Relaxed surfaces of Y2CoC (Cmcm)

Miller indices refer to the conventional cell with roughly a = 3.7 Å, b = 21.5 Å, c = 3.8 Å. A slab's termination, or an adsorbate's site, needn't be the most stable one. Unless it was free, the lattice is the bulk crystal's, which may come from another functional.

A (010) slab with Y14 beyond the crystal's formula (C32Co32Y78), relaxed in r2SCAN:
142
Lattice="3.7206 0 0 0 29.1319 0 0 0 40.3745" pbc="T T F"
Y 2.79 20.188 7.926
C 0.93 21.846 7.946
Y 2.79 23.377 7.934
Y 2.79 5.469 7.985
Y 2.79 9.117 8.012
Y 2.79 12.746 7.981
Y 2.79 16.389 8.014
Y 2.79 1.749 8.094
C 2.79 5.425 10.234
C 2.79 12.714 10.218
C 2.79 1.726 10.347
Y 0.93 3.725 10.337
Y 0.93 7.305 10.328
C 2.79 9.079 10.257
Y 0.93 10.925 10.338
Y 0.93 14.546 10.342
C 2.79 16.341 10.26
Y 0.93 18.177 10.341
C 2.79 19.966 10.301
Y 0.93 21.737 10.342
C 2.79 23.817 10.305
Y 0.93 25.29 10.343
Y 0.93 0.214 10.534
Y 2.79 5.505 12.801
Y 2.79 12.734 12.798
Y 2.79 19.969 12.797
Y 2.79 23.609 12.838
Y 2.79 9.109 12.875
Y 2.79 16.36 12.875
Y 2.79 1.923 12.954
Y 2.79 27.252 13.011
Co 0.93 0.042 13.938
Co 0.93 3.832 14.044
Co 0.93 7.223 14.005
Co 0.93 10.993 13.985
Co 0.93 14.478 13.989
Co 0.93 18.217 14.009
Co 0.93 21.744 14.005
Co 0.93 25.383 14.018
Co 2.79 10.995 15.143
Co 2.79 14.483 15.146
Co 2.79 29.057 15.116
Co 2.79 3.72 15.194
Co 2.79 7.277 15.159
Co 2.79 18.235 15.158
Co 2.79 21.76 15.152
Co 2.79 25.521 15.169
Y 0.93 1.826 16.414
Y 0.93 9.129 16.434
Y 0.93 16.362 16.434
Y 0.93 23.629 16.431
Y 0.93 5.5 16.488
Y 0.93 12.74 16.49
Y 0.93 19.996 16.479
Y 0.93 27.303 16.455
C 0.93 1.82 18.804
C 0.93 9.109 18.827
C 0.93 16.381 18.826
C 0.93 23.668 18.82
C 0.93 27.301 18.836
C 0.93 5.457 18.859
C 0.93 12.737 18.871
C 0.93 20.019 18.857
Y 2.79 3.637 18.993
Y 2.79 7.291 19.011
Y 2.79 10.923 19.026
Y 2.79 14.562 19.021
Y 2.79 18.193 19.014
Y 2.79 21.839 19.004
Y 2.79 25.481 18.991
Y 2.79 29.126 18.985
Y 0.93 1.814 21.346
Y 0.93 27.306 21.35
Y 0.93 5.446 21.36
Y 0.93 9.099 21.378
Y 0.93 12.742 21.387
Y 0.93 16.387 21.38
Y 0.93 20.029 21.367
Y 0.93 23.675 21.357
C 2.79 -0.001 21.5
C 2.79 3.628 21.544
C 2.79 7.28 21.512
C 2.79 14.568 21.535
C 2.79 21.85 21.514
C 2.79 25.487 21.545
C 2.79 10.917 21.568
C 2.79 18.201 21.551
Y 2.79 3.608 23.937
Y 2.79 7.237 23.883
Y 2.79 14.566 23.916
Y 2.79 18.239 23.941
Y 2.79 21.872 23.892
Y 2.79 25.507 23.937
Y 2.79 29.129 23.881
Y 2.79 10.91 23.957
Co 0.93 1.742 25.228
Co 0.93 5.46 25.213
Co 0.93 9.016 25.177
Co 0.93 16.348 25.202
Co 0.93 20.108 25.219
Co 0.93 23.634 25.213
Co 0.93 27.384 25.225
Co 0.93 12.812 25.256
Co 2.79 8.905 26.327
Co 2.79 1.742 26.386
Co 2.79 5.512 26.367
Co 2.79 12.695 26.433
Co 2.79 16.485 26.353
Co 2.79 20.125 26.366
Co 2.79 23.651 26.362
Co 2.79 27.391 26.382
Y 0.93 10.813 27.417
Y 0.93 14.616 27.361
Y 0.93 3.627 27.496
Y 0.93 18.259 27.534
Y 0.93 25.509 27.496
Y 0.93 0.002 27.573
Y 0.93 7.232 27.57
Y 0.93 21.9 27.574
Y 2.79 12.523 29.838
Y 2.79 1.811 30.033
Y 2.79 5.431 30.043
Y 2.79 9.011 30.033
C 0.93 11.01 30.024
Y 2.79 16.579 30.029
Y 2.79 20.132 30.029
Y 2.79 23.691 30.031
Y 2.79 27.323 30.029
C 0.93 3.657 30.114
C 0.93 7.311 30.138
C 0.93 18.051 30.066
C 0.93 21.903 30.071
C 0.93 25.527 30.112
C 0.93 0.022 30.153
Y 0.93 10.988 32.278
Y 0.93 3.619 32.36
Y 0.93 7.267 32.387
Y 0.93 18.491 32.437
C 2.79 20.022 32.425
Y 0.93 21.681 32.446
Y 0.93 25.48 32.357
Y 0.93 29.122 32.391

A (010) slab with C2Y16 beyond the crystal's formula (C18Co16Y48), relaxed in r2SCAN:
82
Lattice="7.4411 0 0 0 14.566 0 0 0 29.2077" pbc="T T F"
Y 6.319 8.96 7.836
C 4.65 14.557 7.932
Y 2.954 1.689 7.991
Y 6.368 1.667 7.982
Y 2.986 5.57 7.994
Y 6.414 5.601 8.041
C 4.689 7.308 7.968
Y 2.883 8.998 8.045
Y 6.367 12.819 7.984
Y 2.912 12.888 7.951
C 2.776 1.825 10.291
C 6.535 1.823 10.284
Y 0.942 3.598 10.329
C 2.802 5.464 10.297
C 6.542 5.491 10.327
C 2.769 9.112 10.335
Y 0.997 11.013 10.278
C 2.762 12.704 10.263
C 6.508 12.659 10.282
Y 0.928 0.026 10.367
Y 4.652 0 10.391
Y 4.667 3.606 10.41
Y 1.041 7.159 10.427
Y 4.598 7.205 10.442
Y 4.539 11.031 10.401
Y 6.524 12.718 12.821
Y 2.79 1.798 12.862
Y 6.515 1.799 12.867
Y 2.788 5.395 12.912
Y 6.539 5.43 12.878
Y 2.775 9.145 12.863
Y 2.754 12.753 12.856
Y 6.518 9.139 12.997
Co 0.931 3.558 14.039
Co 4.662 3.586 14.011
Co 0.927 7.312 13.974
Co 4.67 7.302 13.972
Co 4.638 11.034 14.011
Co 0.914 14.513 13.987
Co 4.652 14.462 13.988
Co 0.921 10.996 14.072
Co 2.797 7.201 15.134
Co 6.497 0.04 15.193
Co 2.788 0.067 15.165
Co 2.805 3.674 15.217
Co 6.508 3.728 15.216
Co 6.522 7.161 15.195
Co 2.792 10.882 15.231
Co 6.49 10.892 15.232
Y 4.642 9.056 16.207
Y 0.928 1.826 16.344
Y 4.644 1.826 16.338
Y 0.965 5.44 16.346
Y 0.944 9.05 16.343
Y 0.931 12.797 16.297
Y 4.62 12.763 16.33
Y 4.635 5.474 16.381
Y 6.492 0.021 18.797
Y 2.79 3.601 18.837
Y 6.508 3.627 18.812
Y 6.62 7.161 18.801
Y 2.677 11.033 18.781
Y 6.562 10.987 18.765
Y 2.777 0.028 18.879
C 0.942 1.802 18.914
C 4.626 1.802 18.922
C 0.957 5.488 18.939
C 4.65 5.535 18.921
Y 2.722 7.18 18.925
C 0.949 9.081 18.871
C 0.917 12.729 18.909
C 4.618 12.701 18.881
Y 0.765 1.938 21.214
Y 4.792 1.961 21.223
Y 4.792 5.374 21.219
Y 0.835 9.194 21.16
C 6.471 10.883 21.239
Y 0.733 12.623 21.214
Y 4.746 12.591 21.167
C 6.51 3.637 21.271
Y 0.807 5.305 21.252
Y 4.84 9.232 21.369

A (010) slab with Co8Y8 beyond the crystal's formula (C8Co16Y24), relaxed in r2SCAN:
48
Lattice="3.7206 0 0 0 14.566 0 0 0 30.237" pbc="T T F"
Y 2.79 3.646 7.833
Y 2.79 10.929 7.833
Y 2.79 0.004 7.916
Y 2.79 7.287 7.916
Co 0.93 1.929 8.976
Co 0.93 5.36 8.976
Co 0.93 9.212 8.976
Co 0.93 12.643 8.976
Co 2.79 1.711 10.085
Co 2.79 5.581 10.082
Co 2.79 8.994 10.085
Co 2.79 12.864 10.082
Y 0.93 0.002 11.418
Y 0.93 3.647 11.352
Y 0.93 7.285 11.418
Y 0.93 10.93 11.352
C 0.93 3.65 13.747
C 0.93 10.933 13.747
C 0.93 7.28 13.796
C 0.93 14.562 13.796
Y 2.79 1.825 13.934
Y 2.79 5.464 13.941
Y 2.79 9.108 13.934
Y 2.79 12.747 13.941
Y 0.93 0.002 16.303
Y 0.93 3.646 16.296
Y 0.93 7.285 16.303
Y 0.93 10.929 16.296
C 2.79 1.831 16.441
C 2.79 9.114 16.441
C 2.79 5.461 16.49
C 2.79 12.744 16.49
Y 2.79 1.826 18.819
Y 2.79 9.109 18.819
Y 2.79 5.463 18.885
Y 2.79 12.746 18.885
Co 0.93 0.116 20.152
Co 0.93 3.53 20.155
Co 0.93 7.399 20.152
Co 0.93 10.813 20.155
Co 2.79 3.751 21.261
Co 2.79 7.182 21.261
Co 2.79 11.034 21.261
Co 2.79 14.465 21.261
Y 0.93 1.824 22.321
Y 0.93 9.107 22.321
Y 0.93 5.464 22.404
Y 0.93 12.747 22.404

A (010) slab with C4Y16 beyond the crystal's formula (C20Co16Y48, net moment 1.2 μB), relaxed in r2SCAN:
84
Lattice="7.4411 0 0 0 14.566 0 0 0 29.2077" pbc="T T F"
Y 6.511 1.525 7.59
C 0.892 0.025 7.902
C 4.687 0.035 7.927
Y 6.486 12.929 7.943
Y 2.817 12.985 7.871
Y 2.815 1.667 7.986
Y 2.922 5.63 7.995
C 4.655 7.268 7.979
Y 6.375 8.925 7.994
Y 2.968 8.973 8.003
Y 6.353 5.532 8.05
C 2.794 12.727 10.249
C 2.778 5.424 10.302
C 6.525 5.392 10.348
C 2.771 9.108 10.306
C 6.541 9.107 10.294
Y 0.936 10.902 10.304
Y 4.654 10.929 10.332
C 6.511 12.738 10.309
Y 0.994 14.474 10.287
Y 4.579 14.472 10.329
C 2.798 1.878 10.361
Y 1.015 3.741 10.353
Y 4.542 3.717 10.392
Y 0.929 7.316 10.416
Y 4.651 7.295 10.443
Y 2.786 1.788 12.84
Y 2.762 12.723 12.78
Y 6.527 12.749 12.774
Y 6.52 5.421 12.872
Y 2.768 5.453 12.909
Y 2.79 9.149 12.852
Y 6.519 9.146 12.858
Y 6.521 1.788 13.037
Co 4.645 3.631 14.018
Co 0.943 7.296 13.969
Co 4.643 7.291 13.983
Co 0.946 10.979 14.007
Co 4.642 11.02 14.002
Co 4.64 14.435 14.013
Co 0.943 14.495 14.043
Co 0.933 3.623 14.054
Co 2.798 3.62 15.224
Co 6.498 3.614 15.239
Co 2.796 7.28 15.19
Co 6.508 7.288 15.154
Co 2.801 11.042 15.194
Co 6.498 10.982 15.165
Co 2.8 14.457 15.206
Co 6.495 14.498 15.201
Y 0.92 9.123 16.171
Y 0.923 1.765 16.35
Y 0.921 5.49 16.336
Y 4.673 5.458 16.299
Y 4.651 1.762 16.356
Y 4.655 9.123 16.368
Y 0.914 12.728 16.434
Y 4.679 12.754 16.428
Y 2.79 3.616 18.765
Y 6.513 3.595 18.791
Y 2.9 7.194 18.815
C 4.643 9.033 18.846
Y 6.505 0.009 18.903
C 0.9 1.804 18.913
C 4.67 1.802 18.902
C 0.916 5.519 18.859
C 4.663 5.487 18.905
Y 6.426 7.17 18.855
Y 2.862 11.005 18.878
Y 6.447 11.003 18.92
C 0.931 12.739 18.899
Y 2.787 14.548 18.876
C 4.647 12.75 18.959
Y 4.473 1.938 21.204
Y 1.067 1.986 21.214
C 2.786 3.643 21.229
Y 4.519 5.281 21.213
Y 1.088 5.379 21.157
Y 4.626 9.244 21.222
C 2.754 10.876 21.281
C 6.549 10.886 21.306
Y 0.955 12.548 21.265
Y 4.624 12.492 21.337
Y 0.93 9.386 21.617
